Relaxed structures from a DFT study of these cases:
- an O vacancy near the interface of amorphous HfO2 on amorphous In3GaZn2O8
- an O vacancy with added F near the interface of amorphous HfO2 on amorphous In3GaZn2O8

They can include metastable forms and reference structures, such as a clean host or a free molecule. Learned potentials proposed many of the starting structures, and made any amorphous part.

A periodic cell (Ga10Hf40In30O159Zn20, charge +2), relaxed in r2SCAN:
259
Lattice="11 0 0 0 11 0 0 0 26.6804" pbc="T T T"
O 7.79 0.812 0.086
O 6.084 8.497 0.174
In 1.661 9.266 0.211
O 4.344 5.713 0.335
O 4.995 0.094 0.555
O 3.401 8.232 0.664
Ga 0.769 4.092 0.761
In 9.593 1.763 0.95
O 10.423 5.419 0.911
Zn 4.928 1.984 1.072
O 0.33 7.797 1.124
O 6.986 5.25 1.447
Zn 6.806 7.239 1.522
O 8.725 7.441 1.681
In 9.775 9.305 1.796
O 0.509 2.608 1.925
In 4.71 9.477 1.891
O 0.733 10.211 1.907
Zn 7.095 0.549 2.019
O 1.868 5.05 2
In 1.824 0.971 2.113
In 3.602 6.462 2.104
O 9.046 0.19 2.4
O 3.498 2.19 2.418
In 8.858 5.215 2.366
Ga 0.688 6.468 2.423
O 6.261 2.281 2.606
Zn 5.908 4.146 2.563
O 9.061 3.101 2.733
O 5.297 7.602 2.77
O 3.133 10.431 2.976
O 2.084 7.36 3.257
O 5.902 10.62 3.302
Zn 2.986 3.796 3.359
O 4.536 5.028 3.5
O 10.464 5.903 3.662
Zn 4.372 0.872 3.754
In 1.56 9.257 3.764
O 10.306 9.057 3.909
Zn 7.685 2.409 4.002
In 10.952 3.343 3.994
O 0.652 1.202 4.201
O 7.836 5.578 4.224
In 9.885 0.072 4.516
In 5.711 6.596 4.698
In 9.204 7.355 4.671
O 1.806 3.895 4.834
O 7.26 8.096 4.773
O 7.971 0.686 4.947
In 6.642 9.947 5.253
O 3.515 1.307 5.389
O 9.753 3.633 5.62
O 7.022 3.083 5.71
O 3.786 6.905 5.666
O 1.842 9.304 5.798
Ga 8.049 4.641 5.869
In 1.55 1.133 6.197
O 4.736 9.707 6.211
In 2.59 5.244 6.252
O 6.303 5.531 6.375
O 10.651 0.041 6.491
O 9.861 7.941 6.542
Ga 3.356 8.467 6.539
Ga 4.259 0.402 6.837
Zn 5.481 3.58 6.901
In 7.608 1.405 7.013
Zn 0.288 9.162 6.984
O 7.419 10.324 7.171
O 5.539 1.559 7.401
O 8.825 5.307 7.432
O 3.814 4.231 7.527
O 0.989 5.544 7.475
In 10.575 3.969 7.658
O 2.744 0.29 7.845
O 0.871 2.249 7.887
Ga 9.146 7.042 7.945
O 9.092 2.325 8.073
Zn 6.354 6.062 8.197
O 2.877 8.088 8.275
In 10.338 0.585 8.553
O 6.336 4.078 8.796
O 7.54 7.544 8.752
O 0.507 9.764 8.845
Zn 1.478 6.727 8.985
In 7.027 9.654 9.081
Zn 2.143 1.952 9.341
O 10.422 7.028 9.28
Zn 5.398 1.281 9.411
In 2.65 9.801 9.511
O 7.282 1.196 9.649
In 4.322 4.458 9.591
O 4.963 10.354 9.588
In 8.024 3.367 9.747
O 9.059 10.027 9.704
O 10.056 4.244 9.788
O 3.993 2.435 9.886
O 5.288 6.422 9.852
O 2.658 5.659 10.242
Ga 10.522 8.802 10.254
O 10.436 1.2 10.511
O 2.321 0.46 10.722
O 1.351 8.034 10.702
Ga 9.819 5.912 10.778
In 7.027 7.068 11.026
In 3.776 7.208 11.113
In 8.517 0.559 11.216
O 1.67 2.963 11.19
O 8.024 5.259 11.162
O 6.661 9.099 11.162
O 9.182 7.665 11.335
In 10.618 3.032 11.574
O 3.549 9.163 11.628
Ga 5.161 10.121 11.571
Zn 0.77 0.391 11.829
O 8.502 2.683 11.75
In 3.578 1.91 11.932
O 4.083 4.081 12.078
In 2.052 4.793 12.11
O 10.823 9.701 12.075
O 5.456 0.88 12.227
O 10.89 5.241 12.175
O 5.415 6.782 12.563
In 1.381 8.375 12.79
Zn 8.084 4.209 12.891
O 8.084 10.711 13.024
In 9.153 8.807 13.102
O 10.86 1.522 13.155
Ga 5.019 5.106 13.249
O 2.611 6.607 13.202
O 2.657 1.004 13.601
O 5.235 9.854 13.701
O 6.433 4.101 13.792
O 10.742 7.522 13.873
O 1.266 3.949 13.97
Zn 5.889 8.046 14.038
O 7.747 7.717 14.082
Hf 6.401 0.404 14.216
O 9.229 4.61 14.401
Hf 0.005 5.608 14.364
Zn 3.416 10.372 14.38
Zn 9.816 0.738 14.662
Hf 1.218 2.051 14.689
O 2.261 8.785 14.713
O 4.361 5.299 14.997
O 5.238 1.932 15.088
Hf 3.187 6.987 15.33
O 8.137 0.378 15.397
O 0.542 10.988 15.402
Zn 8.309 6.727 15.57
O 10.452 2.436 15.674
O 4.92 7.998 15.732
Hf 5.861 3.895 15.755
O 1.522 5.939 15.834
O 2.5 2.374 16.248
O 5.893 10.764 16.212
O 10.024 5.957 16.258
O 7.528 2.781 16.355
Hf 9.27 3.877 16.409
O 7.013 5.424 16.39
O 3.187 10.687 16.374
Hf 1.376 9.754 16.67
Hf 4.386 1.226 16.83
O 7.671 7.932 17.079
Hf 7.861 0.897 17.305
O 2.553 7.815 17.324
O 10.854 8.271 17.345
Hf 5.874 8.956 17.285
O 4.712 3.427 17.368
O 0.164 4.114 17.597
Hf 0.64 6.381 17.634
O 9.59 10.671 17.668
Hf 2.03 3.286 17.935
O 8.669 4.628 18.226
O 5.991 1.295 18.303
O 9.244 2.037 18.326
Hf 9.11 8.802 18.328
Hf 7.107 5.997 18.362
O 5.327 7.311 18.415
O 7.309 10.062 18.509
O 1.4 10.614 18.527
O 3.4 1.865 18.697
O 2.214 5.179 18.722
O 4.656 9.799 18.79
O 0.887 2.098 19.102
Hf 3.531 8.067 19.19
Hf 10.517 0.517 19.303
Hf 5.235 2.985 19.424
Hf 10.087 3.652 19.431
O 6.116 4.742 19.452
O 10.7 5.866 19.526
O 8.367 7.175 19.495
O 1.489 7.716 19.779
O 10.16 9.39 19.955
Hf 2.629 0.559 20.088
Hf 6.238 10.99 20.138
O 6.812 2.228 20.521
Hf 1.551 5.77 20.627
O 3.692 6.627 20.614
O 4.571 1.05 20.779
O 9.904 1.946 20.766
O 8.755 4.47 20.763
O 2.979 9.586 20.79
O 0.761 0.119 21.032
O 0.551 3.991 21.029
O 8.012 10.851 21.02
O 4.307 3.705 21.126
Hf 9.322 6.348 21.14
Hf 0.753 9.038 21.239
O 2.344 1.93 21.649
O 5.855 9.622 21.696
Hf 7.481 3.433 21.929
O 0.124 6.98 21.924
Hf 0.406 2.145 22.065
O 8.03 7.622 22.08
Hf 4.422 5.529 22.165
O 6.435 5.155 22.407
O 2.304 5.663 22.522
Hf 7.975 9.591 22.494
Hf 4.048 9.212 22.647
Hf 4.108 2.2 22.652
O 10.078 9.409 22.761
O 2.004 8.59 22.9
O 8.899 5.402 23.094
O 3.984 0.132 23.19
O 6.155 2.352 23.24
O 4.843 7.339 23.244
O 8.772 2.655 23.332
O 4.058 4.113 23.615
O 0.574 0.663 23.735
Hf 7.262 6.567 23.746
O 0.373 3.236 23.815
Hf 1.362 6.882 23.795
O 8.463 10.921 24.218
O 7.133 8.615 24.273
O 3.174 1.974 24.621
Hf 9.689 4.211 24.561
Hf 10.402 10.25 24.587
Hf 7.418 1.768 24.697
O 6.046 0.227 24.894
O 10.953 5.904 24.931
O 3.9 9.225 24.86
O 2.854 6.364 25.047
O 5.808 5.864 25.059
O 0.471 8.519 25.233
Hf 4.047 0.202 25.284
Hf 1.106 1.895 25.297
O 8.395 6.24 25.483
O 8.058 3.459 25.623
Hf 3.805 4.289 25.571
Hf 4.508 7.376 25.6
Hf 7.224 9.861 25.852
O 10.721 0.56 26.174
O 10.571 3.119 26.223
O 5.298 3.119 26.264
O 2.107 3.548 26.298
Zn 6.726 4.669 26.313
Hf 9.992 7.097 26.313
O 9.162 9.161 26.279
O 2.298 0.306 26.472

A periodic cell (Ga10Hf40In30O159Zn20, charge +2), relaxed in r2SCAN:
259
Lattice="11 0 0 0 11 0 0 0 26.6804" pbc="T T T"
O 4.327 5.769 0.342
In 1.699 9.279 0.256
Zn 6.163 1.609 0.626
Ga 0.754 4.127 0.727
O 3.497 8.328 0.682
O 10.377 5.428 0.879
In 9.654 1.766 0.982
O 6.169 10.604 1.026
O 0.332 7.817 1.124
Zn 6.793 7.163 1.45
O 6.957 5.171 1.454
O 8.718 7.443 1.645
In 9.811 9.299 1.82
O 0.536 2.601 1.852
O 0.756 10.275 1.908
In 1.955 1.038 1.981
Zn 5.508 3.865 2.033
O 1.837 5.089 1.979
In 3.601 6.478 2.123
In 4.781 9.458 2.088
O 9.074 0.178 2.377
In 8.821 5.22 2.38
Ga 0.693 6.504 2.44
O 6.374 2.159 2.548
O 3.55 2.264 2.484
Zn 7.172 0.273 2.728
O 9.133 3.131 2.758
O 5.349 7.56 2.764
O 3.155 10.482 2.918
O 2.096 7.431 3.228
Zn 2.972 3.816 3.41
O 4.576 4.977 3.363
O 10.457 5.935 3.649
Zn 4.343 1.005 3.775
In 1.586 9.338 3.765
O 5.704 10.556 3.752
O 10.323 9.075 3.923
Zn 7.661 2.558 3.957
In 10.953 3.358 4.006
O 0.633 1.26 4.234
O 7.876 5.584 4.264
In 9.909 0.097 4.54
In 5.753 6.46 4.63
In 9.218 7.364 4.697
O 7.255 8.05 4.815
O 7.966 0.673 4.869
O 1.78 3.944 4.86
O 3.473 1.268 5.455
In 6.61 9.822 5.496
O 7.022 3.088 5.698
O 9.755 3.655 5.652
O 3.809 6.865 5.651
O 1.871 9.265 5.8
Ga 8.059 4.645 5.903
In 1.524 1.192 6.229
In 2.582 5.25 6.295
O 6.288 5.492 6.386
O 10.666 0.035 6.513
O 4.745 9.642 6.487
O 9.869 7.952 6.565
Ga 3.358 8.4 6.572
Ga 4.22 0.382 6.898
In 7.621 1.425 6.936
Zn 5.474 3.561 6.919
Zn 0.318 9.161 6.993
O 7.55 10.354 7.245
O 5.556 1.524 7.396
O 3.797 4.198 7.543
O 8.801 5.321 7.473
O 0.971 5.546 7.499
In 10.556 3.976 7.685
O 2.702 0.315 7.906
O 0.839 2.267 7.922
Ga 9.128 7.064 7.962
O 9.061 2.313 8.08
Zn 6.353 6.056 8.197
O 2.837 8.055 8.305
In 10.3 0.564 8.565
O 7.514 7.57 8.75
O 6.324 4.061 8.806
O 0.49 9.753 8.864
Zn 1.445 6.717 9.012
In 7.022 9.688 9.135
O 10.396 7.024 9.3
Zn 5.406 1.29 9.416
Zn 2.132 1.933 9.352
In 2.629 9.797 9.52
In 4.313 4.446 9.602
O 4.954 10.362 9.614
O 7.274 1.174 9.71
In 8.006 3.341 9.762
O 10.035 4.235 9.805
O 5.277 6.411 9.846
O 9.056 10.02 9.755
O 3.987 2.423 9.894
O 2.648 5.65 10.251
Ga 10.508 8.793 10.274
O 10.434 1.201 10.514
O 2.315 0.448 10.749
O 1.325 8.016 10.722
Ga 9.794 5.903 10.79
In 7.01 7.063 11.025
In 3.763 7.209 11.093
O 1.665 2.959 11.2
O 7.999 5.251 11.167
O 6.637 9.089 11.192
In 8.533 0.56 11.258
O 9.159 7.653 11.353
In 10.614 3.033 11.577
O 3.526 9.153 11.633
Ga 5.138 10.119 11.585
Zn 0.759 0.381 11.836
O 8.502 2.682 11.773
In 3.566 1.907 11.938
O 4.074 4.075 12.078
In 2.042 4.792 12.116
O 10.806 9.696 12.095
O 10.877 5.239 12.183
O 5.44 0.879 12.251
O 5.391 6.781 12.557
In 1.365 8.368 12.798
Zn 8.075 4.212 12.898
O 8.071 10.695 13.047
In 9.136 8.794 13.115
O 10.842 1.516 13.154
Ga 5.007 5.104 13.243
O 2.587 6.599 13.219
O 2.645 0.998 13.607
O 5.213 9.842 13.697
O 6.422 4.109 13.796
O 10.728 7.518 13.889
O 1.256 3.946 13.97
Zn 5.871 8.038 14.034
O 7.726 7.706 14.091
Hf 6.38 0.4 14.21
O 9.215 4.613 14.409
Hf 10.995 5.605 14.37
Zn 3.401 10.361 14.368
Zn 9.798 0.737 14.659
Hf 1.204 2.049 14.68
O 2.24 8.781 14.718
O 4.344 5.293 14.99
O 5.229 1.936 15.088
Hf 3.171 6.975 15.323
O 8.114 0.41 15.395
O 0.517 10.981 15.393
Zn 8.3 6.718 15.573
O 10.446 2.439 15.667
O 4.9 7.991 15.729
Hf 5.843 3.902 15.751
O 1.514 5.925 15.842
O 2.492 2.373 16.232
O 5.871 10.752 16.194
O 10.015 5.958 16.263
O 7.51 2.8 16.358
Hf 9.264 3.872 16.41
O 6.983 5.437 16.393
O 3.167 10.684 16.358
Hf 1.361 9.743 16.643
Hf 4.361 1.22 16.809
O 7.654 7.939 17.075
Hf 7.844 0.916 17.295
O 2.53 7.808 17.316
O 10.836 8.278 17.34
Hf 5.855 8.957 17.271
O 4.672 3.452 17.361
O 0.171 4.127 17.59
Hf 0.635 6.395 17.638
O 9.565 10.674 17.65
Hf 2.04 3.306 17.913
O 8.659 4.638 18.222
O 5.966 1.303 18.269
O 9.258 2.058 18.267
Hf 9.091 8.807 18.319
Hf 7.091 6.001 18.358
O 5.31 7.31 18.412
O 7.291 10.073 18.51
O 1.384 10.614 18.503
O 3.388 1.864 18.671
O 2.22 5.193 18.735
O 4.623 9.802 18.757
O 0.899 2.106 19.074
Hf 3.517 8.066 19.172
Hf 10.527 0.526 19.25
Hf 5.213 2.989 19.388
Hf 10.09 3.664 19.407
O 6.11 4.74 19.453
O 10.694 5.868 19.519
O 8.355 7.181 19.484
O 1.469 7.714 19.76
O 10.13 9.399 19.955
Hf 2.614 0.56 20.057
Hf 6.228 10.998 20.121
O 6.809 2.246 20.453
Hf 1.536 5.772 20.631
O 4.564 1.08 20.739
O 9.897 1.938 20.696
O 3.683 6.679 20.659
O 8.767 4.48 20.754
O 2.957 9.586 20.755
O 0.746 0.12 21.005
O 0.54 3.987 21.015
O 4.28 3.724 21.105
Hf 9.312 6.366 21.132
O 7.969 10.899 21.056
Hf 0.74 9.037 21.22
O 2.322 1.925 21.621
O 5.824 9.596 21.621
Hf 7.458 3.45 21.858
O 0.117 6.987 21.91
Hf 0.369 2.129 22.024
O 7.998 7.635 22.056
Hf 4.406 5.521 22.182
O 6.422 5.155 22.375
O 2.288 5.646 22.532
Hf 7.99 9.588 22.487
Hf 4.092 2.232 22.588
Hf 4.058 9.141 22.567
O 10.081 9.411 22.778
O 2.005 8.577 22.87
O 3.983 0.105 23.086
O 8.878 5.468 23.071
O 6.159 2.28 23.157
O 8.851 2.648 23.182
O 4.895 7.321 23.209
O 4.088 4.086 23.643
O 0.53 0.69 23.709
Hf 7.198 6.615 23.72
O 0.395 3.269 23.761
Hf 1.371 6.889 23.809
O 7.071 8.7 24.226
O 8.425 10.899 24.21
O 3.111 1.949 24.522
Hf 9.712 4.258 24.467
Hf 7.531 1.783 24.553
Hf 10.399 10.262 24.611
O 3.912 9.204 24.771
O 10.92 5.942 24.916
O 5.742 5.802 25.014
O 2.843 6.362 25.046
Hf 3.973 0.189 25.078
O 5.936 0.421 25.208
Hf 1.082 1.98 25.235
O 7.97 3.6 25.323
O 0.483 8.561 25.254
O 8.335 6.353 25.467
Hf 3.87 4.314 25.627
Hf 4.531 7.397 25.607
Hf 7.208 9.854 25.944
O 10.855 0.568 26.177
O 10.525 3.158 26.157
O 2.102 3.597 26.244
Zn 6.854 4.813 26.27
Hf 9.964 7.111 26.33
O 9.153 9.231 26.307
O 2.518 0.274 26.546
O 7.964 1.152 26.533
O 5.266 3.201 26.616
O 6.157 8.24 26.637

A periodic cell (Ga10Hf40In30O159Zn20), relaxed in r2SCAN:
259
Lattice="11 0 0 0 11 0 0 0 26.6804" pbc="T T T"
O 7.939 0.917 0.02
In 1.805 9.254 0.241
O 4.534 4.927 0.584
O 3.512 8.093 0.58
Ga 0.853 4.053 0.746
O 10.525 5.359 0.921
In 9.607 1.83 1
O 0.504 7.743 1.105
Zn 4.977 1.422 1.185
O 7.031 5.429 1.528
O 7.526 9.61 1.455
O 8.947 7.353 1.616
Zn 6.966 7.55 1.578
In 9.721 9.379 1.805
O 0.543 2.625 1.938
O 1.992 5.023 1.938
In 4.827 9.673 1.863
O 0.777 10.171 1.889
In 3.76 6.432 1.976
Zn 5.714 4.096 2.081
Zn 7.244 0.368 2.26
In 1.765 0.96 2.334
O 6.376 2.287 2.364
In 8.901 5.267 2.374
Ga 0.812 6.424 2.403
O 9.274 0.371 2.508
O 3.522 2.113 2.475
O 5.329 7.707 2.726
O 9.102 3.193 2.793
O 3.094 10.396 3.116
Zn 3.075 3.821 3.31
O 2.227 7.277 3.251
O 4.636 5.04 3.459
O 5.853 10.743 3.624
O 10.59 5.879 3.671
In 1.607 9.122 3.816
Zn 4.301 0.855 3.88
Zn 7.604 2.438 3.9
O 10.355 9.079 3.926
In 10.958 3.477 4.004
O 0.68 1.319 4.277
O 7.978 5.667 4.276
In 9.956 0.123 4.557
In 5.762 6.575 4.608
In 9.268 7.38 4.681
O 1.868 3.908 4.81
O 7.291 8.107 4.818
O 8.039 0.731 4.95
In 6.663 9.936 5.371
O 3.513 1.38 5.504
O 7.037 3.108 5.649
O 9.8 3.689 5.691
O 3.884 6.893 5.769
Ga 8.083 4.659 5.859
O 1.88 9.112 5.884
In 1.557 1.322 6.248
In 2.615 5.262 6.219
O 6.313 5.507 6.327
O 4.766 9.708 6.42
O 10.738 0.08 6.538
O 9.873 7.992 6.563
Ga 3.43 8.423 6.664
Zn 5.484 3.596 6.835
Ga 4.26 0.429 6.911
In 7.638 1.465 6.939
Zn 0.319 9.192 7.012
O 7.518 10.383 7.225
O 5.58 1.577 7.422
O 3.804 4.192 7.497
O 8.782 5.359 7.465
O 1.006 5.583 7.454
In 10.552 4.036 7.7
O 2.711 0.367 7.875
Ga 9.11 7.108 7.942
O 0.849 2.34 7.951
O 9.074 2.336 8.102
Zn 6.428 6.05 8.132
O 2.986 8.092 8.473
In 10.318 0.595 8.58
O 7.512 7.609 8.746
O 6.351 4.054 8.774
O 0.526 9.763 8.898
Zn 1.393 6.706 8.998
In 7.034 9.737 9.117
O 10.377 7.046 9.28
Zn 5.421 1.345 9.434
Zn 2.09 2.059 9.413
In 4.341 4.449 9.54
In 2.639 9.955 9.491
O 4.93 10.419 9.599
O 7.283 1.17 9.735
O 5.325 6.391 9.748
O 9.079 10.049 9.748
In 8.017 3.359 9.768
O 10.035 4.27 9.814
O 3.983 2.457 9.911
O 2.668 5.643 10.191
Ga 10.514 8.801 10.288
O 10.446 1.246 10.527
In 3.742 7.367 10.661
O 2.289 0.535 10.763
Ga 9.78 5.938 10.793
O 1.277 7.905 10.758
In 6.978 7.084 11.024
O 6.585 9.104 11.144
O 1.64 3.027 11.198
O 7.982 5.284 11.163
In 8.562 0.588 11.277
O 9.141 7.687 11.34
In 10.604 3.076 11.64
O 3.478 9.171 11.568
Ga 5.101 10.149 11.576
O 8.489 2.717 11.781
Zn 0.753 0.4 11.88
In 3.55 1.965 11.969
O 4.03 4.096 12.104
In 2.034 4.867 12.087
O 10.816 9.699 12.083
O 5.41 0.909 12.236
O 10.859 5.278 12.181
O 5.237 6.831 12.452
In 1.35 8.343 12.807
Zn 8.083 4.267 12.91
O 8.039 10.686 13.032
In 9.112 8.804 13.121
O 10.773 1.512 13.168
Ga 4.973 5.17 13.217
O 2.256 6.493 13.448
O 2.576 1.002 13.577
O 5.162 9.863 13.655
O 6.401 4.175 13.75
O 1.19 3.909 13.94
O 10.665 7.573 13.939
Zn 5.794 8.037 13.945
O 7.654 7.668 14.005
Hf 6.34 0.417 14.205
O 9.251 4.645 14.399
Hf 0.058 5.655 14.394
Zn 3.356 10.382 14.36
Zn 9.755 0.727 14.705
Hf 1.153 2.05 14.695
O 2.235 8.78 14.715
O 5.2 1.956 15.049
O 4.328 5.328 14.978
O 8.054 0.408 15.396
Hf 3.104 6.964 15.389
O 0.453 10.944 15.377
Zn 8.295 6.737 15.52
O 10.401 2.423 15.698
Hf 5.834 3.916 15.717
O 4.869 7.989 15.664
O 1.505 5.843 15.959
O 2.45 2.434 16.214
O 5.807 10.775 16.159
O 7.495 2.808 16.336
O 10.007 5.992 16.269
O 3.078 10.768 16.306
Hf 9.245 3.914 16.403
O 6.986 5.448 16.353
Hf 1.336 9.746 16.651
Hf 4.324 1.256 16.813
O 7.622 7.955 17.024
Hf 5.787 8.947 17.188
Hf 7.774 0.928 17.313
O 4.705 3.423 17.312
O 2.504 7.841 17.328
O 10.791 8.306 17.381
O 0.075 4.105 17.617
Hf 0.616 6.435 17.712
O 9.471 10.683 17.653
Hf 1.947 3.326 17.911
O 8.594 4.633 18.218
O 5.926 1.292 18.29
O 9.172 2.045 18.326
Hf 7.066 6.025 18.325
Hf 9.02 8.81 18.32
O 5.286 7.388 18.411
O 4.474 9.9 18.536
O 7.208 10.041 18.508
O 1.262 10.666 18.466
O 3.329 1.918 18.644
O 2.155 5.163 18.752
O 0.835 2.115 19.116
Hf 10.441 0.538 19.256
Hf 3.557 8.139 19.317
Hf 5.219 3.019 19.395
Hf 10.001 3.652 19.447
O 5.974 4.831 19.352
O 10.646 5.845 19.523
O 8.34 7.174 19.47
O 1.433 7.69 19.725
Hf 2.473 0.644 20.021
O 9.984 9.467 20.001
Hf 5.906 10.728 20.031
O 6.758 2.403 20.529
O 3.59 6.604 20.649
O 4.482 1.046 20.672
Hf 1.506 5.76 20.673
O 2.703 9.678 20.715
O 9.786 1.923 20.771
O 8.67 4.461 20.759
O 5.112 9.082 20.933
O 0.629 0.15 20.997
O 0.463 3.983 21.041
O 4.222 3.729 21.071
Hf 9.293 6.312 21.128
Hf 0.688 9.036 21.198
O 7.353 10.665 21.38
O 2.268 1.929 21.618
O 0.094 6.951 21.892
Hf 7.472 3.399 22.027
Hf 0.32 2.122 22.073
O 8.023 7.583 22.069
Hf 4.403 5.506 22.18
O 6.414 5.144 22.403
Hf 4.101 2.208 22.531
O 2.285 5.595 22.564
Hf 3.894 9.164 22.552
Hf 8.201 9.508 22.653
O 1.976 8.509 22.813
O 10.205 9.377 22.792
O 4.151 0.108 23.06
O 8.881 5.334 23.088
O 4.772 7.361 23.217
O 6.116 2.255 23.276
O 8.767 2.577 23.425
O 4.128 4.071 23.606
O 0.547 0.649 23.697
O 0.323 3.219 23.809
Hf 7.3 6.53 23.762
Hf 1.44 6.811 23.904
O 7.28 8.563 24.246
O 8.559 10.85 24.303
O 3.032 1.948 24.357
Hf 9.647 4.18 24.607
Hf 10.506 10.206 24.687
Hf 7.388 1.699 24.816
O 3.876 9.278 24.762
O 10.984 5.85 24.919
O 5.79 5.851 25.036
O 6.095 0.032 25.138
Hf 4.101 0.341 25.108
O 2.901 6.287 25.166
O 0.643 8.467 25.227
Hf 1.087 1.866 25.254
Hf 4.534 7.491 25.427
O 8.48 6.195 25.489
O 7.877 3.535 25.582
Hf 3.933 3.947 25.598
Hf 7.387 9.757 26.045
O 4.974 2.252 26.079
O 10.826 0.518 26.207
O 10.537 3.096 26.218
O 2.118 3.46 26.23
O 9.37 9.063 26.191
O 2.432 0.233 26.314
Zn 6.971 5.067 26.361
Hf 10.133 7.078 26.373
O 6.087 8.236 26.555
